Relaxed point defects in PbZn31S32 (P-43m)

Each is one defect in a periodic cell, named by the atoms that it adds and removes. Nearby atoms may have rearranged, and its site needn't be the most stable one. Unless it was free, the lattice is the bulk crystal's, which may come from another functional.

One S vacancy (PbS31Zn31, charge +2), relaxed in r2SCAN:
63
Lattice="10.8498 0 0 0 10.8498 0 0 0 10.8498" pbc="T T T"
Pb 0.338 0.361 0.355
S 6.773 1.347 1.344
S 9.468 4.069 1.316
S 1.342 6.778 1.346
S 6.781 6.782 1.333
S 4.069 9.461 1.316
S 4.064 4.07 1.364
S 9.446 9.448 1.368
Zn 5.447 2.691 2.689
Zn 2.693 5.446 2.692
Zn 8.096 5.431 2.699
Zn 5.442 8.093 2.705
Zn 10.812 8.077 2.704
Zn 8.084 10.815 2.7
Zn 10.492 3.05 3.049
Zn 3.037 10.502 3.029
S 9.466 1.316 4.067
S 4.065 1.366 4.07
S 1.362 4.078 4.075
S 6.766 4.052 4.051
S 4.05 6.771 4.051
S 9.469 6.754 4.063
S 1.316 9.467 4.063
S 6.754 9.481 4.062
Zn 2.692 2.693 5.444
Zn 8.097 2.702 5.43
Zn 5.407 5.407 5.404
Zn 10.833 5.444 5.444
Zn 2.701 8.094 5.434
Zn 8.109 8.111 5.411
Zn 5.44 10.836 5.442
Zn 10.848 10.84 5.451
S 1.344 1.346 6.777
S 6.783 1.335 6.781
S 4.051 4.053 6.768
S 9.469 4.065 6.756
S 1.332 6.781 6.78
S 6.757 6.759 6.758
S 4.061 9.476 6.751
S 9.473 9.476 6.753
Zn 5.443 2.708 8.09
Zn 10.813 2.704 8.077
Zn 2.702 5.435 8.093
Zn 8.108 5.413 8.111
Zn 5.413 8.109 8.107
Zn 10.795 8.119 8.116
Zn 2.706 10.813 8.082
Zn 8.12 10.791 8.115
S 9.449 1.37 9.448
S 4.07 1.318 9.46
S 1.315 4.065 9.465
S 6.754 4.062 9.481
S 4.062 6.753 9.474
S 9.474 6.755 9.473
S 1.365 9.457 9.458
S 6.751 9.475 9.474
Zn 3.036 3.031 10.5
Zn 8.087 2.701 10.814
Zn 5.439 5.442 10.834
Zn 10.848 5.453 10.838
Zn 2.707 8.081 10.813
Zn 8.117 8.113 10.789
Zn 5.451 10.843 10.841

One S vacancy (PbS31Zn31, charge -2), loosely relaxed in r2SCAN:
63
Lattice="10.8498 0 0 0 10.8498 0 0 0 10.8498" pbc="T T T"
Zn 10.847 5.349 0.003
Zn 2.864 2.259 0.425
Pb 0.381 0.699 0.533
S 6.748 6.79 1.343
S 4.043 9.504 1.343
S 6.766 1.35 1.353
S 4.095 4.073 1.383
S 9.433 4.093 1.372
S 1.341 6.764 1.354
S 9.433 9.433 1.423
Zn 2.749 0.565 2.315
Zn 0.088 2.454 2.587
Zn 5.472 2.743 2.742
Zn 2.674 5.383 2.711
Zn 8.134 5.451 2.69
Zn 5.374 8.141 2.676
Zn 0.02 8.159 2.731
Zn 8.126 10.832 2.739
S 1.401 9.617 3.944
S 1.309 4.017 4.03
S 4.098 1.404 4.09
S 6.798 4.104 4.1
S 4.038 6.771 4.051
S 9.493 6.788 4.068
S 6.732 9.471 4.065
S 9.401 1.337 4.152
Zn 2.655 8.18 5.337
Zn 2.678 2.715 5.405
Zn 0 5.385 5.368
Zn 5.39 5.427 5.418
Zn 8.119 8.13 5.4
Zn 5.395 10.833 5.41
Zn 10.847 10.824 5.377
Zn 8.118 2.704 5.464
S 1.371 6.708 6.719
S 4.051 9.468 6.74
S 1.338 1.348 6.777
S 6.736 1.337 6.772
S 4.043 4.064 6.778
S 9.489 4.093 6.77
S 6.761 6.776 6.769
S 9.488 9.457 6.759
Zn 0.004 2.744 8.138
Zn 5.403 2.693 8.121
Zn 8.118 5.41 8.127
Zn 0.019 8.049 8.073
Zn 5.389 8.117 8.122
Zn 2.682 10.79 8.141
Zn 8.131 10.827 8.1
Zn 2.658 5.335 8.196
S 4.103 1.308 9.441
S 9.338 1.489 9.364
S 1.383 9.333 9.355
S 6.723 4.093 9.473
S 4.051 6.745 9.48
S 9.495 6.734 9.478
S 6.793 9.45 9.468
S 1.398 3.924 9.622
Zn 8.095 2.765 10.841
Zn 5.397 5.426 10.846
Zn 2.695 8.139 10.816
Zn 8.167 8.111 10.845
Zn 5.427 10.8 10.82

One S vacancy (PbS31Zn31, charge +1, atomic moments summing to 0.5 μB), relaxed in r2SCAN:
63
Lattice="10.8498 0 0 0 10.8498 0 0 0 10.8498" pbc="T T T"
Zn 5.448 0.001 0.001
Zn 10.809 5.442 0.015
Pb 0.416 0.499 0.494
S 6.773 1.351 1.35
S 9.439 4.092 1.343
S 1.339 6.78 1.348
S 6.786 6.806 1.338
S 4.044 9.473 1.317
S 4.072 4.082 1.373
S 9.471 9.509 1.396
Zn 5.454 2.697 2.695
Zn 10.774 2.664 2.665
Zn 2.659 5.418 2.714
Zn 8.102 5.426 2.71
Zn 5.422 8.101 2.698
Zn 10.808 8.092 2.701
Zn 8.091 10.832 2.747
Zn 3.016 10.53 3.034
S 1.317 4.014 4.012
S 4.04 6.765 4.045
S 9.438 1.344 4.092
S 4.073 1.375 4.08
S 6.751 4.067 4.065
S 9.465 6.764 4.066
S 1.312 9.473 4.08
S 6.736 9.474 4.07
Zn 10.809 0.015 5.44
Zn 2.659 2.716 5.416
Zn 8.102 2.713 5.424
Zn 5.393 5.414 5.412
Zn 10.832 5.378 5.376
Zn 2.699 8.089 5.438
Zn 8.109 8.116 5.416
Zn 5.449 10.847 5.452
S 1.324 6.736 6.735
S 4.066 9.478 6.747
S 1.34 1.348 6.778
S 6.787 1.339 6.804
S 4.04 4.047 6.764
S 9.467 4.067 6.763
S 6.749 6.766 6.764
S 9.467 9.477 6.765
Zn 5.422 2.7 8.1
Zn 10.81 2.701 8.09
Zn 2.699 5.439 8.088
Zn 8.11 5.418 8.114
Zn 5.409 8.119 8.118
Zn 10.823 8.091 8.091
Zn 2.677 10.783 8.09
Zn 8.153 10.818 8.153
S 1.368 9.395 9.394
S 4.044 1.318 9.473
S 9.468 1.4 9.506
S 1.311 4.082 9.473
S 6.736 4.073 9.472
S 4.067 6.748 9.476
S 9.467 6.766 9.477
S 6.759 9.485 9.485
Zn 3.016 3.035 10.529
Zn 8.089 2.75 10.83
Zn 5.448 5.454 10.846
Zn 2.677 8.09 10.782
Zn 8.153 8.154 10.819

One S vacancy (PbS31Zn31, charge -1, atomic moments summing to 0.5 μB), loosely relaxed in r2SCAN:
63
Lattice="10.8498 0 0 0 10.8498 0 0 0 10.8498" pbc="T T T"
Zn 2.808 2.294 0.447
Pb 0.217 0.549 0.527
S 6.77 1.35 1.349
S 9.451 4.079 1.341
S 6.745 6.765 1.345
S 4.074 9.49 1.333
S 4.096 4.068 1.384
S 1.35 6.768 1.35
S 9.368 9.363 1.458
Zn 2.793 0.484 2.281
Zn 10.834 2.649 2.667
Zn 5.468 2.741 2.741
Zn 2.703 5.399 2.697
Zn 8.137 5.443 2.696
Zn 0.029 8.137 2.746
Zn 5.391 8.132 2.691
Zn 8.077 10.813 2.741
S 1.417 9.618 3.919
S 1.332 4.034 4.035
S 9.442 1.335 4.087
S 4.092 1.386 4.065
S 6.807 4.095 4.093
S 4.043 6.775 4.058
S 9.504 6.769 4.074
S 6.731 9.463 4.092
Zn 2.669 8.189 5.342
Zn 2.701 2.696 5.401
Zn 8.132 2.699 5.444
Zn 0.014 5.406 5.401
Zn 5.393 5.421 5.42
Zn 8.131 8.115 5.408
Zn 0.031 10.822 5.363
Zn 5.386 10.838 5.411
S 9.505 9.473 6.742
S 1.347 1.349 6.769
S 6.739 1.344 6.76
S 4.04 4.06 6.774
S 9.505 4.079 6.764
S 1.374 6.749 6.75
S 6.764 6.772 6.771
S 4.046 9.482 6.756
Zn 0.023 2.745 8.134
Zn 5.394 2.695 8.128
Zn 8.132 5.409 8.114
Zn 0.011 8.101 8.105
Zn 5.391 8.118 8.118
Zn 2.702 10.82 8.143
Zn 8.121 10.82 8.072
Zn 2.671 5.344 8.191
S 9.356 1.464 9.358
S 1.354 9.437 9.439
S 4.084 1.324 9.48
S 6.73 4.096 9.462
S 9.505 6.739 9.474
S 4.045 6.759 9.484
S 6.797 9.453 9.454
S 1.415 3.918 9.617
Zn 8.074 2.747 10.816
Zn 0.032 5.362 10.826
Zn 5.39 5.417 10.838
Zn 2.704 8.147 10.826
Zn 8.127 8.076 10.819
Zn 5.439 10.802 10.808

One S vacancy (PbS31Zn31, charge -3, atomic moments summing to 0.6 μB), loosely relaxed in r2SCAN:
63
Lattice="10.8498 0 0 0 10.8498 0 0 0 10.8498" pbc="T T T"
Zn 8.124 8.099 0.007
Zn 2.79 2.337 0.386
Pb 0.639 0.755 0.642
S 6.734 6.748 1.344
S 6.768 1.354 1.354
S 4.093 4.087 1.381
S 9.459 4.079 1.359
S 1.336 6.773 1.354
S 9.373 9.377 1.419
S 4.075 9.488 1.354
Zn 2.68 0.52 2.376
Zn 0.211 2.464 2.605
Zn 5.45 2.727 2.726
Zn 2.681 5.403 2.707
Zn 8.142 5.418 2.67
Zn 5.392 8.128 2.671
Zn 10.837 8.174 2.722
Zn 8.143 10.814 2.717
S 1.374 9.531 4.03
S 9.42 1.331 4.128
S 4.092 1.401 4.097
S 1.336 4.058 4.065
S 6.787 4.089 4.082
S 4.044 6.775 4.063
S 9.476 6.765 4.067
S 6.734 9.467 4.069
Zn 2.682 2.715 5.42
Zn 8.123 2.687 5.432
Zn 5.393 5.418 5.408
Zn 10.836 5.391 5.383
Zn 8.119 8.122 5.396
Zn 2.648 8.157 5.38
Zn 5.384 10.822 5.4
Zn 10.845 10.818 5.386
S 6.727 1.337 6.736
S 1.344 6.725 6.727
S 4.054 9.466 6.749
S 1.337 1.352 6.782
S 4.05 4.076 6.778
S 9.476 4.078 6.759
S 6.757 6.769 6.767
S 9.461 9.461 6.759
Zn 5.421 2.69 8.109
Zn 8.119 5.401 8.121
Zn 5.392 8.12 8.124
Zn 10.846 8.076 8.087
Zn 8.103 10.845 8.095
Zn 10.832 2.728 8.166
Zn 2.653 5.389 8.162
Zn 2.688 10.805 8.152
S 9.333 1.444 9.345
S 4.124 1.324 9.431
S 1.379 9.349 9.357
S 1.38 4.027 9.528
S 6.736 4.082 9.472
S 9.464 6.747 9.471
S 4.05 6.761 9.48
S 6.774 9.45 9.462
Zn 8.14 2.728 10.823
Zn 5.39 5.415 10.826
Zn 10.841 5.367 10.83
Zn 2.691 8.168 10.831
Zn 5.422 10.81 10.824

One Zn vacancy (PbS32Zn30, charge -1, atomic moments summing to 0.7 μB), loosely relaxed in r2SCAN:
63
Lattice="10.8498 0 0 0 10.8498 0 0 0 10.8498" pbc="T T T"
Pb 10.846 0.004 0.002
Zn 5.424 5.424 0.004
Zn 8.025 2.729 0.081
Zn 2.836 8.11 0.085
S 6.751 1.338 1.339
S 4.099 9.512 1.334
S 4.085 4.085 1.366
S 9.491 4.082 1.359
S 1.357 6.77 1.357
S 6.756 6.765 1.373
S 1.519 1.515 1.515
S 9.327 9.325 1.527
Zn 8.024 0.081 2.729
Zn 5.481 2.671 2.671
Zn 2.738 5.421 2.712
Zn 8.117 5.42 2.71
Zn 5.365 8.176 2.673
Zn 2.833 10.764 2.731
Zn 10.822 2.762 2.762
Zn 0.031 8.069 2.773
S 4.084 1.365 4.084
S 9.491 1.359 4.081
S 1.363 4.088 4.087
S 6.773 4.074 4.073
S 4.073 6.775 4.075
S 9.475 6.764 4.096
S 1.356 9.49 4.08
S 6.759 9.488 4.084
Zn 5.425 0.005 5.423
Zn 2.738 2.712 5.42
Zn 8.116 2.711 5.418
Zn 5.427 5.425 5.425
Zn 10.844 5.422 5.421
Zn 2.737 8.136 5.422
Zn 8.109 8.139 5.428
Zn 0.001 10.844 5.422
S 1.358 1.357 6.771
S 6.756 1.374 6.765
S 4.073 4.075 6.776
S 9.474 4.096 6.763
S 1.367 6.752 6.752
S 6.768 6.783 6.782
S 4.093 9.485 6.759
S 9.487 9.495 6.778
Zn 2.835 0.082 8.11
Zn 0.03 2.773 8.069
Zn 2.737 5.422 8.137
Zn 8.108 5.429 8.139
Zn 10.819 8.07 8.07
Zn 8.01 10.77 8.115
Zn 5.366 2.674 8.177
Zn 5.483 8.184 8.184
S 9.328 1.527 9.326
S 1.529 9.318 9.32
S 4.098 1.334 9.512
S 1.356 4.079 9.49
S 6.76 4.085 9.489
S 4.091 6.76 9.486
S 9.488 6.778 9.496
S 6.742 9.526 9.526
Zn 2.833 2.731 10.764
Zn 0.001 5.422 10.843
Zn 8.01 8.116 10.769

One interstitial S atom (PbS33Zn31, charge -2), relaxed in r2SCAN:
65
Lattice="10.8498 0 0 0 10.8498 0 0 0 10.8498" pbc="T T T"
Zn 5.458 5.388 0.002
Zn 8.145 2.733 0.08
S 6.401 1.353 1.345
S 4.071 4.164 1.369
S 9.504 4.45 1.35
S 1.418 6.819 1.365
S 6.683 6.777 1.368
S 4.034 9.43 1.365
S 9.405 1.445 1.451
S 1.747 1.544 1.546
S 9.296 9.102 1.552
Zn 8.119 0.078 2.715
Zn 5.314 2.741 2.741
Zn 10.776 2.706 2.733
Zn 2.694 5.431 2.727
Zn 8.105 5.534 2.74
Zn 5.418 8.152 2.729
Zn 0.016 8.041 2.782
Zn 2.81 10.83 2.781
S 1.347 4.065 4.065
S 6.786 4.062 4.063
S 4.076 6.77 4.076
S 1.356 9.493 4.098
S 6.782 9.502 4.066
S 4.072 1.368 4.163
S 9.479 6.775 4.163
S 9.497 1.346 4.455
Zn 5.46 0.003 5.39
Zn 2.698 2.73 5.43
Zn 5.444 5.406 5.404
Zn 10.847 5.39 5.389
Zn 2.724 8.125 5.416
Zn 8.121 8.153 5.43
Zn 8.108 2.745 5.538
Zn 0.034 10.816 5.56
S 1.387 6.694 6.694
S 4.155 9.463 6.694
S 1.421 1.367 6.816
S 6.685 1.37 6.778
S 4.079 4.077 6.772
S 9.481 4.166 6.779
S 6.773 6.772 6.771
S 9.483 9.43 6.818
Zn 0.019 2.781 8.04
Zn 0.029 8.041 8.04
Zn 2.811 10.824 8.04
Zn 8.069 10.834 8.041
Zn 2.724 5.417 8.124
Zn 5.433 8.126 8.125
Zn 5.42 2.73 8.155
Zn 8.12 5.433 8.153
S 9.306 1.547 9.106
S 1.747 9.106 9.102
S 4.034 1.367 9.431
S 9.484 6.818 9.431
S 1.357 4.099 9.493
S 6.786 4.066 9.503
S 4.155 6.694 9.462
S 6.751 9.493 9.493
Zn 2.809 2.781 10.832
Zn 0.033 5.559 10.816
Zn 2.809 8.042 10.82
Zn 8.068 8.04 10.831
Pb 0.044 10.797 10.807
Zn 5.292 10.818 10.817

One interstitial S atom (PbS33Zn31, charge -1, atomic moments summing to 0.7 μB), relaxed in r2SCAN:
65
Lattice="10.8498 0 0 0 10.8498 0 0 0 10.8498" pbc="T T T"
Zn 8.135 2.734 0.034
Zn 2.813 8.043 0.004
S 6.435 1.371 1.37
S 9.403 1.424 1.419
S 4.071 4.156 1.367
S 9.488 4.41 1.36
S 1.417 6.799 1.363
S 6.692 6.775 1.365
S 4.053 9.439 1.363
S 1.738 1.501 1.503
S 9.352 9.097 1.505
Zn 8.136 0.039 2.732
Zn 10.79 2.712 2.723
Zn 2.705 5.427 2.732
Zn 8.097 5.522 2.748
Zn 5.417 8.14 2.73
Zn 5.326 2.758 2.757
Zn 0.039 8.023 2.789
Zn 2.823 10.817 2.785
S 1.351 4.07 4.069
S 6.78 4.072 4.074
S 4.074 6.773 4.08
S 1.357 9.495 4.09
S 6.775 9.492 4.073
S 4.071 1.367 4.155
S 9.483 6.774 4.154
S 9.49 1.356 4.412
Zn 2.707 2.733 5.426
Zn 0.002 5.404 5.401
Zn 5.438 5.413 5.413
Zn 2.722 8.129 5.405
Zn 8.119 8.139 5.427
Zn 5.443 10.848 5.401
Zn 8.1 2.747 5.523
Zn 0.029 10.823 5.536
S 1.392 6.727 6.728
S 4.123 9.458 6.73
S 1.419 1.364 6.8
S 6.69 1.365 6.774
S 4.074 4.08 6.773
S 9.483 4.157 6.773
S 6.77 6.776 6.775
S 9.487 9.433 6.798
Zn 2.813 0.004 8.045
Zn 0.039 2.791 8.021
Zn 10.848 8.038 8.041
Zn 8.063 10.816 8.022
Zn 5.417 2.73 8.14
Zn 2.722 5.403 8.13
Zn 8.119 5.43 8.138
Zn 5.449 8.131 8.132
S 9.35 1.506 9.092
S 1.613 9.237 9.237
S 4.053 1.363 9.442
S 9.487 6.797 9.437
S 1.356 4.089 9.497
S 6.774 4.075 9.49
S 4.122 6.73 9.458
S 6.765 9.498 9.498
Zn 2.822 2.785 10.82
Zn 5.443 5.402 10.848
Zn 0.027 5.53 10.827
Zn 8.064 8.025 10.817
Pb 0.02 10.825 10.824
Zn 5.331 10.829 10.83

One interstitial Zn atom (PbS32Zn32, charge +2), loosely relaxed in r2SCAN:
65
Lattice="10.8498 0 0 0 10.8498 0 0 0 10.8498" pbc="T T T"
Pb 10.796 0.056 0.068
S 6.819 1.31 1.308
S 9.48 4.058 1.329
S 1.314 6.805 1.315
S 4.081 9.473 1.34
S 4.142 4.138 1.377
S 6.752 6.744 1.374
S 9.26 9.24 1.503
S 1.664 1.63 1.629
Zn 5.679 2.698 2.699
Zn 8.149 5.417 2.692
Zn 2.714 5.663 2.694
Zn 5.439 8.128 2.701
Zn 10.829 8.08 2.748
Zn 8.092 10.804 2.746
Zn 10.743 2.787 2.785
Zn 2.816 10.72 2.799
Zn 2.938 2.934 2.941
S 9.481 1.33 4.055
S 4.142 1.374 4.139
S 1.367 4.139 4.136
S 6.815 4.093 4.09
S 9.477 6.747 4.079
S 4.09 6.815 4.096
S 1.338 9.476 4.06
S 6.745 9.475 4.088
Zn 8.148 2.694 5.413
Zn 5.436 5.432 5.428
Zn 2.694 8.14 5.43
Zn 8.118 8.108 5.411
Zn 10.828 10.817 5.413
Zn 10.766 5.519 5.519
Zn 5.508 10.757 5.526
Zn 2.709 2.706 5.666
S 6.753 1.377 6.744
S 9.474 4.081 6.746
S 1.315 1.317 6.803
S 4.091 4.101 6.815
S 1.367 6.765 6.766
S 6.77 6.775 6.774
S 4.065 9.479 6.761
S 9.472 9.466 6.752
Zn 8.053 10.791 8.036
Zn 5.437 2.703 8.127
Zn 10.827 2.751 8.077
Zn 2.696 5.433 8.142
Zn 8.118 5.414 8.109
Zn 5.409 8.115 8.115
Zn 10.808 8.081 8.078
Zn 2.74 10.833 8.105
S 9.261 1.503 9.239
S 1.461 9.333 9.332
S 4.079 1.342 9.472
S 1.338 4.06 9.474
S 6.745 4.09 9.473
S 4.067 6.764 9.481
S 9.472 6.755 9.465
S 6.762 9.465 9.464
Zn 2.815 2.8 10.721
Zn 8.092 2.749 10.802
Zn 10.828 5.415 10.815
Zn 5.506 5.522 10.76
Zn 8.054 8.038 10.791
Zn 2.74 8.107 10.832
Zn 5.427 10.817 10.815

One interstitial Pb atom (Pb2S32Zn31, charge +4), relaxed in r2SCAN:
65
Lattice="10.8498 0 0 0 10.8498 0 0 0 10.8498" pbc="T T T"
Zn 8.093 2.824 0.019
Zn 10.808 5.443 0.029
Zn 2.759 8.01 0.049
S 0.954 1.685 1.25
S 4.129 4.165 1.33
Pb 3.521 1.33 1.402
S 6.818 1.361 1.357
S 9.418 4.143 1.364
S 1.345 6.761 1.36
S 6.793 6.771 1.359
S 4.149 9.369 1.389
S 9.346 9.356 1.478
Zn 2.68 5.435 2.734
Zn 8.132 5.472 2.738
Zn 8.08 0.027 2.82
Zn 5.652 2.818 2.79
Zn 0.034 8.021 2.772
Zn 5.522 8.007 2.797
Zn 10.616 2.863 2.874
Zn 3.196 10.186 3.391
S 9.444 1.346 4.13
S 1.36 4.048 4.06
S 6.825 4.144 4.145
S 4.052 6.76 4.081
S 9.485 6.772 4.091
S 6.783 9.457 4.1
S 4.147 1.33 4.2
S 1.286 9.417 4.163
Zn 10.838 5.398 5.399
Zn 8.151 8.106 5.446
Zn 10.827 0.023 5.462
Zn 2.677 2.723 5.456
Zn 8.14 2.728 5.46
Zn 5.41 5.45 5.461
Zn 2.7 8.048 5.478
Zn 5.526 10.778 5.53
S 1.317 6.762 6.747
S 1.344 1.357 6.787
S 6.792 1.368 6.776
S 4.053 4.075 6.767
S 9.478 4.089 6.765
S 6.784 6.779 6.778
S 4.066 9.459 6.772
S 9.501 9.482 6.774
Zn 2.768 0.044 8.03
Zn 0.012 2.77 8.034
Zn 5.506 2.79 8.034
Zn 2.711 5.495 8.035
Zn 8.086 10.788 8.021
Zn 8.148 5.446 8.106
Zn 5.422 8.09 8.094
Zn 10.791 8.054 8.059
S 9.324 1.46 9.344
S 4.138 1.383 9.403
S 1.267 4.209 9.372
S 1.478 9.386 9.394
S 6.826 9.424 9.422
S 6.784 4.101 9.459
S 4.069 6.772 9.462
S 9.498 6.775 9.485
Zn 3.069 3.308 10.25
Zn 5.513 5.512 10.78
Zn 8.09 8.028 10.789
Zn 5.653 10.773 10.764
Pb 10.726 10.773 10.771

One interstitial Pb atom (Pb2S32Zn31, charge +2), loosely relaxed in r2SCAN:
65
Lattice="10.8498 0 0 0 10.8498 0 0 0 10.8498" pbc="T T T"
Pb 0.135 0.219 0.255
S 3.978 4.486 0.898
S 1.144 6.947 1.169
S 6.783 1.258 1.307
S 9.522 3.994 1.339
S 6.802 6.755 1.349
S 4.041 9.444 1.324
S 9.326 9.318 1.397
S 1.98 1.914 1.864
Zn 2.999 6.202 2.059
Zn 8.166 5.354 2.648
Zn 5.493 8.156 2.671
Zn 8.12 10.741 2.702
Zn 10.835 2.738 2.826
Zn 10.752 8.113 2.763
Zn 2.828 10.781 2.793
Zn 5.933 2.058 3.198
Pb 3.591 3.715 3.377
S 9.455 1.279 4.023
S 4.061 6.815 4.006
S 1.316 9.479 4.014
S 6.831 3.991 4.076
S 9.446 6.715 4.057
S 6.784 9.444 4.081
S 4.138 1.108 4.341
S 1.124 3.996 4.381
Zn 5.444 5.366 5.431
Zn 2.639 8.129 5.387
Zn 8.118 8.059 5.391
Zn 10.775 10.756 5.391
Zn 8.199 2.64 5.462
Zn 10.729 5.508 5.546
Zn 5.545 10.651 5.608
Zn 2.453 2.643 5.806
S 6.733 6.745 6.734
S 9.424 9.425 6.745
S 6.789 1.328 6.791
S 4.036 4.034 6.79
S 9.415 4.062 6.79
S 1.336 6.786 6.767
S 4.02 9.42 6.761
S 1.19 1.184 6.898
Zn 5.425 2.671 8.122
Zn 10.714 2.695 8.108
Zn 2.673 5.428 8.112
Zn 8.071 5.393 8.096
Zn 5.404 8.123 8.061
Zn 10.772 8.081 8.082
Zn 2.74 10.794 8.12
Zn 8.087 10.764 8.098
S 1.342 9.421 9.343
S 9.294 1.398 9.394
S 1.266 4.035 9.391
S 9.427 6.733 9.428
S 4.044 6.832 9.375
S 4.043 1.339 9.472
S 6.76 4.05 9.451
S 6.731 9.443 9.451
Zn 5.584 5.62 10.618
Zn 2.741 2.829 10.697
Zn 2.691 8.18 10.693
Zn 8.08 2.744 10.843
Zn 10.782 5.363 10.752
Zn 8.083 8.067 10.761
Zn 5.38 10.785 10.796

One interstitial Pb atom (Pb2S32Zn31, charge +1, atomic moments summing to 0.6 μB), loosely relaxed in r2SCAN:
65
Lattice="10.8498 0 0 0 10.8498 0 0 0 10.8498" pbc="T T T"
Pb 0.098 0.204 0.266
S 3.522 4.796 0.634
S 6.909 1.183 1.277
S 9.522 4.008 1.344
S 1.15 6.926 1.283
S 4.049 9.447 1.342
S 6.735 6.693 1.38
S 9.292 9.28 1.413
S 1.987 1.873 1.811
Zn 8.146 5.338 2.686
Zn 5.411 8.1 2.7
Zn 0.041 2.791 2.815
Pb 4.004 3.601 2.753
Zn 2.336 5.773 2.826
Zn 10.729 8.128 2.773
Zn 8.17 10.72 2.766
Zn 2.86 10.781 2.829
Zn 5.995 2.046 3.124
S 9.521 1.312 4.034
S 1.325 9.475 4.029
S 6.881 3.984 4.146
S 9.419 6.737 4.072
S 4.028 6.809 4.086
S 6.767 9.428 4.09
S 1.21 4.178 4.251
S 4.163 1.108 4.366
Zn 5.396 5.373 5.42
Zn 2.662 8.146 5.44
Zn 8.112 8.076 5.426
Zn 10.842 10.798 5.413
Zn 8.214 2.621 5.48
Zn 2.681 2.699 5.502
Zn 10.705 5.496 5.535
Zn 5.54 10.651 5.618
S 6.75 6.734 6.746
S 9.46 9.457 6.749
S 1.309 1.318 6.765
S 6.804 1.313 6.808
S 4.052 4.054 6.798
S 9.411 4.072 6.787
S 1.306 6.796 6.775
S 4.02 9.449 6.798
Zn 10.761 2.692 8.021
Zn 5.439 8.15 8.041
Zn 5.425 2.679 8.114
Zn 2.665 5.437 8.111
Zn 8.066 5.388 8.128
Zn 10.781 8.101 8.116
Zn 2.703 10.841 8.103
Zn 8.107 10.76 8.12
S 9.345 1.416 9.343
S 1.204 4.042 9.341
S 4.06 6.886 9.317
S 1.372 9.42 9.389
S 4.063 1.331 9.475
S 6.74 4.044 9.491
S 9.423 6.744 9.455
S 6.751 9.44 9.469
Zn 2.733 2.825 10.615
Zn 5.474 5.561 10.662
Zn 8.125 2.735 10.819
Zn 10.803 5.397 10.785
Zn 8.028 8.011 10.806
Zn 2.714 8.094 10.784
Zn 5.393 10.778 10.821

Zn in place of one S atom (PbS31Zn32, charge +2), relaxed in r2SCAN:
64
Lattice="10.8498 0 0 0 10.8498 0 0 0 10.8498" pbc="T T T"
Pb 0.319 0.242 0.235
S 6.766 1.329 1.326
S 9.457 4.06 1.321
S 1.322 6.769 1.328
S 6.761 6.769 1.335
S 4.036 9.468 1.309
S 4.08 4.089 1.38
S 9.406 9.405 1.384
Zn 2.16 2.229 2.229
Zn 5.503 2.694 2.691
Zn 8.1 5.425 2.695
Zn 2.691 5.502 2.699
Zn 5.421 8.104 2.688
Zn 10.804 8.077 2.699
Zn 8.089 10.812 2.693
Zn 10.609 2.911 2.91
Zn 2.921 10.602 2.931
S 6.748 9.474 4.041
S 9.454 1.324 4.057
S 4.079 1.385 4.086
S 1.366 4.104 4.098
S 6.772 4.063 4.059
S 4.059 6.781 4.056
S 9.457 6.758 4.056
S 1.309 9.467 4.057
Zn 8.099 2.7 5.422
Zn 5.408 5.411 5.408
Zn 2.694 8.1 5.419
Zn 8.096 8.114 5.401
Zn 5.465 10.791 5.448
Zn 10.818 10.829 5.428
Zn 2.688 2.705 5.498
Zn 10.778 5.457 5.453
S 1.331 6.753 6.748
S 4.066 9.465 6.735
S 9.456 9.467 6.744
S 1.323 1.331 6.768
S 6.76 1.337 6.764
S 4.059 4.058 6.778
S 9.456 4.06 6.755
S 6.755 6.761 6.755
Zn 5.422 2.691 8.102
Zn 10.804 2.703 8.073
Zn 2.691 5.422 8.097
Zn 8.095 5.406 8.109
Zn 5.414 8.109 8.106
Zn 10.774 8.074 8.071
Zn 2.704 10.799 8.058
Zn 8.099 10.794 8.095
S 1.4 9.35 9.346
S 9.407 1.387 9.401
S 4.037 1.312 9.464
S 6.749 4.044 9.473
S 1.309 4.06 9.465
S 4.064 6.737 9.462
S 9.454 6.747 9.463
S 6.748 9.471 9.467
Zn 2.929 2.941 10.592
Zn 8.091 2.695 10.81
Zn 10.817 5.431 10.825
Zn 5.466 5.453 10.788
Zn 2.703 8.061 10.796
Zn 8.099 8.1 10.788
Zn 5.427 10.825 10.822

Zn in place of one S atom (PbS31Zn32, charge +4), loosely relaxed in r2SCAN:
64
Lattice="10.8498 0 0 0 10.8498 0 0 0 10.8498" pbc="T T T"
Pb 0.321 0.35 0.345
S 6.793 1.286 1.282
S 4.014 4.015 1.338
S 9.428 4.064 1.282
S 1.287 6.796 1.287
S 6.765 6.77 1.317
S 4.066 9.432 1.276
S 9.44 9.441 1.339
Zn 2.668 5.639 2.649
Zn 5.644 2.655 2.653
Zn 8.071 5.41 2.666
Zn 5.415 8.073 2.671
Zn 10.779 8.08 2.679
Zn 8.088 10.781 2.675
Zn 2.795 2.795 2.796
Zn 10.37 3.02 3.017
Zn 3.008 10.378 2.998
S 4.016 1.34 4.016
S 1.341 4.019 4.014
S 9.435 6.74 4.021
S 6.739 9.447 4.018
S 9.427 1.285 4.06
S 6.759 4.056 4.051
S 4.05 6.769 4.052
S 1.278 9.435 4.057
Zn 8.068 2.67 5.406
Zn 5.405 5.409 5.402
Zn 2.666 8.075 5.41
Zn 8.086 8.089 5.392
Zn 10.807 10.808 5.432
Zn 2.665 2.658 5.639
Zn 10.634 5.576 5.573
Zn 5.576 10.638 5.574
S 9.434 4.023 6.737
S 6.743 6.744 6.743
S 4.021 9.442 6.735
S 9.44 9.452 6.729
S 1.289 1.291 6.794
S 6.765 1.321 6.766
S 4.052 4.058 6.765
S 1.308 6.772 6.768
Zn 5.416 2.674 8.07
Zn 10.778 2.681 8.077
Zn 2.668 5.417 8.07
Zn 8.089 5.395 8.088
Zn 5.395 8.089 8.085
Zn 10.756 8.12 8.114
Zn 2.683 10.777 8.084
Zn 8.117 10.772 8.109
S 4.064 1.281 9.426
S 9.441 1.342 9.439
S 6.74 4.021 9.445
S 1.279 4.061 9.427
S 4.022 6.741 9.441
S 9.442 6.736 9.448
S 6.743 9.443 9.439
S 1.331 9.451 9.447
Zn 3.008 3.005 10.372
Zn 5.576 5.576 10.636
Zn 8.089 2.678 10.777
Zn 10.807 5.435 10.802
Zn 2.682 8.088 10.776
Zn 8.118 8.113 10.768
Zn 5.445 10.799 10.792
